Relaxed structures: Fm-3m ZrB12(100) on Cmc21 Cs2Se3(010)

5 cells of ZrB12(100) on 2 of Cs2Se3(010), with [031] along [10-1]; the film is strained by −1.1% and −3.7% in the plane and +1.3% along its normal. The learned potential PET-MAD placed the film on the substrate, for up to three pairs of terminations. DFT then relaxed up to 6 Å on each side of the interface, with the rest of the substrate held and the rest of the film rigid, and the same atoms of each slab alone.

The strained slab of Fm-3m ZrB12(100) alone (180 B and 15 Zr atoms), relaxed in r2SCAN+rVV10:
195
Lattice="7.9551 8.1684 0 -7.9551 8.1684 0 0 0 23.04" pbc="T T F"
B 2.466 5.98 6.537
B -2.149 8.13 6.521
B -0.56 12.956 6.539
B -1.081 2.07 6.63
B -1.976 3.84 6.623
B 3.221 4.385 6.57
B -0.574 8.95 6.563
B 5.052 9.301 6.636
B 4.216 11.096 6.603
B 1.012 13.817 6.569
B -6.262 7.164 6.738
B -3.758 8.467 6.71
B -5.058 10.903 6.708
B 0.495 1.515 6.788
B -1.472 5.455 6.848
B 0.999 6.718 6.794
B 4.554 7.681 6.844
B 0.097 10.508 6.753
B -2.155 13.325 6.823
B 2.644 11.651 6.862
Zr 0.737 4.095 6.995
Zr -4.031 5.736 6.957
Zr 7.157 7.396 7.005
Zr 2.395 9.056 6.98
Zr -2.397 10.613 6.972
B -5.03 7.86 7.695
B 0.334 7.942 7.747
B 1.772 2.03 7.807
B -0.269 6.202 7.82
B 5.084 6.362 7.823
B -1.972 6.784 7.762
B 3.384 6.941 7.797
B -6.712 8.486 7.786
B -4.519 9.613 7.759
B 1.341 11.08 7.801
B -3.416 12.757 7.771
B 1.897 12.836 7.812
B -0.345 11.713 7.867
B -1.326 3.053 8.032
B -2.982 3.607 8.025
B 2.981 5.274 8.049
B -1.315 8.371 8.039
B 6.084 9.545 8.015
B 4.424 10.107 8.029
B 0.247 13.341 8.041
B 1.334 3.029 9.134
B 0.23 5.264 9.143
B -2.946 6.351 9.106
B -4.595 6.923 9.074
B 2.873 7.906 9.115
B -7.653 7.962 9.142
B 1.227 8.466 9.111
B -3.541 10.091 9.106
B 1.76 10.147 9.137
B -1.337 11.2 9.143
B -2.991 11.778 9.1
B 2.821 13.401 9.132
B -0.314 3.588 9.208
B -3.485 4.674 9.173
B 1.903 4.714 9.215
B 6.021 6.826 9.156
B 6.589 8.493 9.177
B -1.878 9.497 9.175
B 3.402 9.577 9.197
B -0.268 14.446 9.193
Zr -2.44 2.507 10.316
B -0.275 0.88 10.434
B 0.258 2.475 10.437
B 2.366 3.553 10.448
B -0.849 4.724 10.431
B -2.409 5.274 10.416
B 1.263 5.809 10.448
B -5.613 6.354 10.418
B -3.533 7.423 10.407
B 1.789 7.401 10.42
B 5.494 7.926 10.431
B 3.928 8.443 10.428
B -3.012 9.026 10.433
B 0.725 9.569 10.421
B -0.824 10.127 10.441
B 2.835 10.699 10.429
B -4.029 11.205 10.415
B -1.939 12.319 10.411
B 3.36 12.303 10.423
B -1.402 13.915 10.44
B 0.79 15.054 10.449
Zr 0.729 12.291 10.52
Zr 3.93 5.764 10.626
Zr -0.856 7.412 10.628
Zr -5.618 9.033 10.638
B 1.292 3.023 11.726
B -0.341 3.586 11.722
B -3.481 4.657 11.726
B 1.828 4.692 11.719
B 0.193 5.255 11.723
B -2.945 6.325 11.719
B -4.58 6.889 11.723
B 6.023 6.854 11.722
B 2.883 7.925 11.726
B -7.718 7.959 11.719
B 1.25 8.487 11.722
B 6.557 8.523 11.723
B -1.89 9.558 11.726
B 3.419 9.593 11.719
B -3.523 10.121 11.722
B 1.784 10.156 11.723
B -1.354 11.226 11.719
B -2.989 11.79 11.723
B 2.841 13.388 11.722
B -0.299 14.459 11.726
B 1.778 2.003 12.949
B -1.372 3.046 12.934
B -2.995 3.636 12.949
B 4.483 4.64 12.949
B 2.861 5.231 12.931
B -0.29 6.274 12.949
B 4.992 6.314 12.934
B -1.912 6.864 12.931
B 3.369 6.904 12.949
B -5.063 7.907 12.949
B 0.219 7.948 12.934
B -6.685 8.498 12.931
B -1.404 8.537 12.949
B 6.075 9.541 12.949
B -4.554 9.581 12.934
B 4.452 10.132 12.931
B 1.301 11.175 12.949
B -0.321 11.765 12.931
B 1.81 12.849 12.934
B 0.187 13.438 12.949
Zr 0.744 4.139 13.99
Zr -4.029 5.772 13.99
Zr 7.109 7.406 13.99
Zr 2.336 9.04 13.99
Zr -2.438 10.674 13.99
B 0.742 1.442 14.225
B -0.846 1.931 14.225
B 3.414 4.122 14.225
B -1.929 4.159 14.227
B -1.359 5.756 14.225
B 2.333 6.343 14.225
B 0.745 6.832 14.225
B -6.132 7.39 14.225
B 4.435 7.426 14.227
B -2.44 7.976 14.225
B -4.028 8.466 14.225
B 5.005 9.023 14.225
B -0.338 9.059 14.227
B -5.111 10.693 14.227
B 0.232 10.657 14.225
B 3.924 11.244 14.225
B 2.336 11.734 14.225
B -0.849 12.877 14.225
B -2.437 13.367 14.225
B 1.253 13.961 14.227
B -1.166 3.151 15.448
B 5.198 6.419 15.448
B 0.425 8.052 15.448
B -4.348 9.686 15.448
B 2.016 12.953 15.448
B 2.649 5.128 15.455
B -2.124 6.761 15.455
B -6.897 8.395 15.455
B 4.24 10.029 15.455
B -0.533 11.662 15.455
B -2.848 3.325 15.639
B 4.333 4.958 15.639
B -0.44 6.592 15.639
B 3.516 6.592 15.639
B -5.213 8.226 15.639
B -1.257 8.226 15.639
B -6.03 9.86 15.639
B 5.924 9.86 15.639
B 1.151 11.493 15.639
B 0.334 13.127 15.639
B 1.348 2.879 16.535
B 0.006 3.782 16.47
B -3.425 4.513 16.535
B 1.479 4.493 16.471
B -4.768 5.416 16.47
B 0.131 5.398 16.528
B -3.294 6.127 16.471
B -4.642 7.032 16.528
B 6.37 7.05 16.47
B 2.939 7.78 16.535
B 1.597 8.683 16.47
B 6.495 8.665 16.528
B -1.834 9.414 16.535
B 3.07 9.394 16.471
B -3.176 10.317 16.47
B 1.722 10.299 16.528
B -1.703 11.028 16.471
B -3.051 11.933 16.528
B -0.243 14.315 16.535
B -0.112 15.929 16.471

The interface (180 B, 32 Cs, 48 Se and 15 Zr atoms), relaxed in r2SCAN+rVV10:
275
Lattice="7.9551 8.1684 0 -7.9551 8.1684 0 0 0 48" pbc="T T F"
Cs -0.004 8.022 7.192
Cs -0.004 16.19 7.192
Cs -3.983 10.664 7.273
Cs 3.972 10.664 7.273
Se -2.091 5.358 8.13
Se 2.09 5.371 8.123
Se -2.091 13.526 8.13
Se 2.09 13.539 8.123
Se -3.974 6.748 8.567
Se 3.981 6.748 8.567
Se -0.006 2.671 9.469
Se -0.006 10.84 9.469
Se -6.059 9.469 9.961
Se -1.907 9.47 9.957
Se 1.896 9.469 9.961
Se 6.048 9.47 9.957
Cs 0.003 6.379 10.874
Cs 0.003 14.548 10.874
Cs -3.98 4.153 11.078
Cs 3.975 4.153 11.078
Cs -3.978 8.195 12.798
Cs 3.978 8.195 12.798
Cs 0 2.303 13.044
Cs 0 10.471 13.044
Se -1.877 5.374 13.854
Se 1.877 5.374 13.854
Se -1.877 13.543 13.854
Se 1.877 13.543 13.854
Se 0 6.747 14.38
Se 0 14.915 14.38
Se -3.978 10.831 15.244
Se 3.978 10.831 15.244
Se -5.854 9.459 15.77
Se -2.101 9.459 15.77
Se 2.101 9.459 15.77
Se 5.854 9.459 15.77
Cs -3.978 6.387 16.58
Cs 3.978 6.387 16.58
Cs 0 4.11 16.826
Cs 0 12.279 16.826
Cs 0 0.026 18.541
Cs 0 8.195 18.541
Cs -3.978 10.471 18.787
Cs 3.978 10.471 18.787
Se -2.101 5.374 19.597
Se 2.101 5.374 19.597
Se -2.101 13.543 19.597
Se 2.101 13.543 19.597
Se -3.978 6.747 20.123
Se 3.978 6.747 20.123
Se 0 2.663 20.987
Se 0 10.831 20.987
Se -6.078 9.459 21.513
Se -1.877 9.459 21.513
Se 1.877 9.459 21.513
Se 6.078 9.459 21.513
Cs 0 6.387 22.323
Cs 0 14.555 22.323
Cs -3.978 4.11 22.569
Cs 3.978 4.11 22.569
Cs 3.985 8.091 24.052
Cs -4.005 8.228 24.467
Cs 0.092 10.403 24.502
Cs -0.123 2.238 24.581
Se 1.816 13.532 25.25
Se 2.026 5.369 25.281
Se -1.982 13.456 25.341
Se -1.741 5.557 25.411
Se 0.246 6.83 25.845
Se -0.094 14.797 25.877
Se 4.509 10.914 26.069
Se 2.639 9.752 26.944
Se -5.966 8.958 27.436
Cs 0.197 4.07 28.044
Cs -4.151 5.55 28.147
Cs 4.053 6.793 28.123
Cs 0.054 11.925 28.082
Se -2.22 8.816 28.616
Se -4.269 10.08 28.596
Se 5.424 10.072 29.462
B -4.312 9.402 30.552
B -1.135 2.797 30.696
B -2.8 8.5 30.704
B 3.663 10.042 30.677
B 2.136 10.822 30.747
B 0.229 0.293 30.782
B 0.238 1.919 30.833
B -4.373 7.788 30.835
B 1.768 5.145 30.895
B 0.415 6.027 30.865
B 5.341 6.008 30.946
B 1.916 6.747 30.887
B 0.554 7.638 30.873
B 6.694 9.221 30.925
B -1.46 11.674 30.922
B 2.069 12.42 30.895
B -2.791 12.579 30.882
B -1.282 13.278 30.902
B -3.094 6.86 30.982
B 3.502 11.67 31.056
B -4.801 10.433 31.746
B 1.612 13.724 31.728
B 0.77 15.405 31.701
B -1.615 3.927 31.785
B 2.323 3.914 31.758
B -2.465 5.645 31.82
B 4.756 7.213 31.813
B -0.018 8.844 31.752
B 3.96 8.872 31.806
B -0.836 10.477 31.77
B 1.457 2.434 31.947
B -0.777 5.413 31.911
B -5.465 7.038 31.876
B 3.075 7.42 31.932
B -1.712 9.015 31.94
B 0.875 10.312 31.862
B -3.953 11.91 31.93
B -0.076 13.93 31.892
B -3.283 4.164 32.01
B 5.638 8.625 32.124
B -2.519 3.132 33.209
B 1.149 3.694 33.176
B -0.434 4.208 33.176
B 3.275 4.768 33.171
B -3.621 5.355 33.223
B -5.2 5.869 33.191
B -1.464 6.417 33.189
B 3.81 6.383 33.184
B 5.944 7.377 33.229
B -6.249 8.019 33.155
B -0.934 8.028 33.183
B 2.752 8.616 33.182
B 1.175 9.129 33.168
B -5.696 9.629 33.176
B 4.84 9.707 33.22
B -2.027 10.211 33.18
B -3.621 10.701 33.172
B 0.149 11.308 33.161
B 0.672 12.935 33.166
B -0.411 15.099 33.164
Zr -0.44 1.546 33.392
Zr 1.16 6.393 33.43
Zr 2.776 11.3 33.447
Zr -2.017 12.921 33.44
Zr -3.595 8.006 33.47
B -7.356 7.557 34.431
B -0.982 10.824 34.432
B 1.68 2.576 34.473
B -1.449 3.635 34.478
B -3.073 4.233 34.51
B 2.191 4.268 34.45
B -0.943 5.307 34.501
B -2.565 5.914 34.462
B -5.739 6.94 34.504
B 4.895 6.89 34.484
B 3.273 7.495 34.495
B 0.151 8.525 34.453
B 5.425 8.573 34.471
B -1.465 9.135 34.512
B 3.784 9.168 34.471
B -4.647 10.159 34.467
B 0.637 10.207 34.502
B -4.134 11.832 34.489
B 1.739 13.428 34.457
B 0.122 14.029 34.503
B 0.127 0.388 35.694
B 0.664 2.055 35.703
B -0.972 2.61 35.696
B 1.718 5.289 35.694
B 0.083 5.846 35.701
B 5.392 5.877 35.696
B -3.055 6.923 35.694
B 2.255 6.956 35.703
B -4.69 7.479 35.701
B 0.619 7.511 35.696
B -2.518 8.589 35.703
B -4.154 9.144 35.696
B 6.447 9.113 35.701
B 3.309 10.19 35.694
B 1.674 10.747 35.701
B -1.464 11.824 35.694
B 3.846 11.857 35.703
B -3.099 12.38 35.701
B 2.21 12.412 35.696
B -0.927 13.49 35.703
Zr 2.765 3.132 36.956
B 0.142 3.16 36.956
B -4.631 4.794 36.956
Zr -2.009 4.765 36.956
B 0.648 4.76 36.978
B 4.31 5.289 36.959
B 2.76 5.844 36.975
B -4.125 6.394 36.978
B -0.463 6.922 36.959
B -2.013 7.477 36.975
Zr 4.356 8.033 36.956
B 7.012 8.028 36.978
B 1.733 8.061 36.956
B -5.236 8.556 36.959
B -6.786 9.111 36.975
B -3.04 9.695 36.956
Zr -0.417 9.666 36.956
B 2.239 9.661 36.978
B 5.901 10.19 36.959
B 4.351 10.745 36.975
B -2.534 11.295 36.978
B 1.128 11.823 36.959
B -0.422 12.378 36.975
B -1.449 14.596 36.956
Zr 1.174 14.567 36.956
B 0.672 2.078 38.236
B -0.978 2.632 38.18
B 0.062 5.856 38.25
B 5.386 5.899 38.18
B 2.263 6.979 38.236
B -4.711 7.49 38.25
B 0.613 7.533 38.18
B -2.51 8.612 38.236
B 6.426 9.123 38.25
B -4.16 9.166 38.18
B 1.653 10.757 38.25
B 3.854 11.88 38.236
B -3.12 12.391 38.25
B 2.204 12.434 38.18
B -0.919 13.513 38.236
B 0.117 0.408 38.276
B 1.708 5.309 38.276
B -3.065 6.943 38.276
B 3.299 10.21 38.276
B -1.474 11.844 38.276
B -1.484 3.7 39.353
B 4.88 6.967 39.353
B 0.107 8.601 39.353
B -4.666 10.235 39.353
B 1.698 13.502 39.353
B 1.645 2.61 39.522
B -3.128 4.244 39.522
B 3.236 7.511 39.522
B -1.537 9.145 39.522
B 0.054 14.046 39.522
B 2.159 4.358 39.612
B -0.918 5.359 39.552
B -2.614 5.992 39.612
B -5.691 6.993 39.552
B -7.387 7.626 39.612
B 5.446 8.627 39.552
B 3.75 9.259 39.612
B 0.673 10.26 39.552
B -1.023 10.893 39.612
B -4.1 11.894 39.552
Zr -0.424 1.546 40.394
Zr 1.167 6.447 40.394
Zr -3.606 8.08 40.394
Zr 2.758 11.348 40.394
Zr -2.015 12.981 40.394
B 0.955 3.68 40.649
B 3.405 4.959 40.638
B -3.818 5.314 40.649
B -1.368 6.592 40.638
B -6.141 8.226 40.638
B 2.546 8.581 40.649
B 4.996 9.86 40.638
B -2.227 10.215 40.649
B 0.223 11.493 40.638
B -0.636 15.116 40.649
B -2.313 3.261 40.813
B -0.672 4.077 40.834
B -5.445 5.711 40.834
B 4.051 6.529 40.813
B 5.692 7.345 40.834
B -0.722 8.163 40.813
B 0.919 8.979 40.834
B -5.495 9.796 40.813
B -3.854 10.612 40.834
B 0.869 13.064 40.813

The strained slab of Fm-3m ZrB12(100) alone (180 B and 15 Zr atoms), relaxed in r2SCAN+rVV10:
195
Lattice="7.9551 8.1684 0 -7.9551 8.1684 0 0 0 23.04" pbc="T T F"
B 0.322 1.838 6.54
B 0.425 6.021 6.541
B 1.913 6.739 6.54
B -4.348 7.654 6.541
B -2.861 8.373 6.54
B 6.789 9.288 6.541
B 2.016 10.922 6.541
B 3.504 11.64 6.54
B -2.757 12.556 6.541
B -1.269 13.274 6.54
B 0.185 0.238 6.562
B -1.03 2.721 6.561
B 1.776 5.139 6.562
B 5.334 5.988 6.561
B -2.997 6.773 6.562
B 0.561 7.622 6.561
B -4.212 9.255 6.561
B 3.367 10.04 6.561
B -1.406 11.674 6.562
B 2.152 12.523 6.561
B -1.601 3.924 7.441
B 2.345 3.937 7.443
B -2.428 5.571 7.443
B 4.764 7.191 7.441
B -0.009 8.825 7.441
B 3.936 8.838 7.443
B -4.783 10.459 7.441
B -0.837 10.472 7.443
B 1.582 13.726 7.441
B 0.754 15.373 7.443
B 1.488 2.469 7.593
B -3.285 4.103 7.593
B -0.743 5.391 7.592
B -5.516 7.024 7.592
B 3.079 7.371 7.593
B 5.621 8.658 7.592
B -1.694 9.004 7.593
B 0.848 10.292 7.592
B -3.925 11.925 7.592
B -0.103 13.905 7.593
B -2.531 3.103 8.844
B 1.16 3.671 8.844
B -0.422 4.181 8.845
B 3.287 4.759 8.842
B -3.613 5.305 8.844
B -5.195 5.815 8.845
B -1.486 6.393 8.842
B 3.833 6.37 8.844
B 5.942 7.449 8.845
B -6.259 8.027 8.842
B -0.94 8.004 8.844
B 2.751 8.572 8.844
B 1.169 9.083 8.845
B -5.713 9.637 8.844
B 4.878 9.66 8.842
B -2.022 10.206 8.844
B -3.604 10.716 8.845
B 0.105 11.294 8.842
B 0.651 12.905 8.844
B -0.431 15.107 8.844
Zr -0.422 1.477 9.123
Zr 1.169 6.378 9.123
Zr -3.604 8.012 9.123
Zr 2.76 11.279 9.123
Zr -2.013 12.913 9.123
B -1.452 3.607 10.124
B 2.195 4.259 10.113
B -2.578 5.893 10.113
B 4.912 6.875 10.124
B 0.139 8.508 10.124
B 3.786 9.16 10.113
B -4.634 10.142 10.124
B -0.987 10.794 10.113
B 1.73 13.409 10.124
B 0.604 15.695 10.113
B 1.7 2.576 10.165
B -3.073 4.209 10.165
B -0.955 5.285 10.163
B -5.728 6.919 10.163
B 3.291 7.477 10.165
B 5.41 8.553 10.163
B -1.482 9.111 10.165
B 0.636 10.186 10.163
B -4.137 11.82 10.163
B 0.109 14.011 10.165
B 0.126 0.371 11.354
B 0.663 2.037 11.363
B -0.973 2.592 11.356
B 1.717 5.272 11.354
B 0.082 5.828 11.36
B 5.391 5.86 11.356
B -3.056 6.906 11.354
B 2.253 6.938 11.363
B -4.691 7.462 11.36
B 0.618 7.493 11.356
B -2.519 8.572 11.363
B -4.155 9.127 11.356
B 6.446 9.096 11.36
B 3.308 10.173 11.354
B 1.673 10.729 11.36
B -1.465 11.807 11.354
B 3.845 11.839 11.363
B -3.1 12.363 11.36
B 2.209 12.395 11.356
B -0.928 13.473 11.363
B 0.141 3.143 12.616
Zr 2.763 3.114 12.616
Zr -2.01 4.748 12.616
B 0.647 4.743 12.638
B -4.632 4.777 12.616
B 4.309 5.271 12.619
B 2.759 5.826 12.635
B -4.126 6.377 12.638
B -0.464 6.905 12.619
B -2.014 7.46 12.635
B 1.732 8.044 12.616
Zr 4.354 8.015 12.616
B 7.011 8.011 12.638
B -5.237 8.539 12.619
B -6.787 9.094 12.635
Zr -0.419 9.649 12.616
B 2.238 9.644 12.638
B -3.041 9.678 12.616
B 5.9 10.172 12.619
B 4.35 10.727 12.635
B -2.535 11.278 12.638
B 1.127 11.806 12.619
B -0.423 12.361 12.635
B -1.45 14.579 12.616
Zr 1.172 14.55 12.616
B -0.979 2.614 13.84
B 5.385 5.882 13.84
B 0.612 7.515 13.84
B -4.161 9.149 13.84
B 2.203 12.416 13.84
B 0.116 0.391 13.936
B 0.671 2.06 13.896
B 1.707 5.292 13.936
B 0.061 5.839 13.91
B -3.066 6.926 13.936
B 2.262 6.961 13.896
B -4.712 7.473 13.91
B -2.512 8.595 13.896
B 6.425 9.106 13.91
B 3.298 10.193 13.936
B 1.652 10.74 13.91
B -1.475 11.827 13.936
B 3.853 11.862 13.896
B -3.121 12.374 13.91
B -0.92 13.496 13.896
B -1.486 3.683 15.013
B 4.879 6.95 15.013
B 0.105 8.584 15.013
B -4.668 10.217 15.013
B 1.697 13.485 15.013
B 1.644 2.593 15.182
B -3.129 4.226 15.182
B -0.919 5.342 15.212
B -5.692 6.976 15.212
B 3.235 7.494 15.182
B 5.445 8.609 15.212
B -1.538 9.127 15.182
B 0.672 10.243 15.212
B -4.101 11.877 15.212
B 0.053 14.028 15.182
B 2.158 4.341 15.271
B -2.615 5.975 15.271
B -7.388 7.609 15.271
B 3.749 9.242 15.271
B -1.024 10.876 15.271
Zr -0.425 1.528 16.054
Zr 1.166 6.429 16.054
Zr -3.607 8.063 16.054
Zr 2.757 11.331 16.054
Zr -2.017 12.964 16.054
B 0.954 3.663 16.309
B 3.404 4.941 16.298
B -3.82 5.297 16.309
B -1.369 6.575 16.298
B -6.142 8.209 16.298
B 2.545 8.564 16.309
B 4.995 9.843 16.298
B -2.229 10.198 16.309
B 0.222 11.476 16.298
B -0.637 15.099 16.309
B -2.315 3.244 16.473
B -0.673 4.06 16.494
B -5.446 5.694 16.494
B 4.05 6.512 16.473
B 5.691 7.328 16.494
B -0.724 8.145 16.473
B 0.918 8.961 16.494
B -5.497 9.779 16.473
B -3.855 10.595 16.494
B 0.867 13.046 16.473
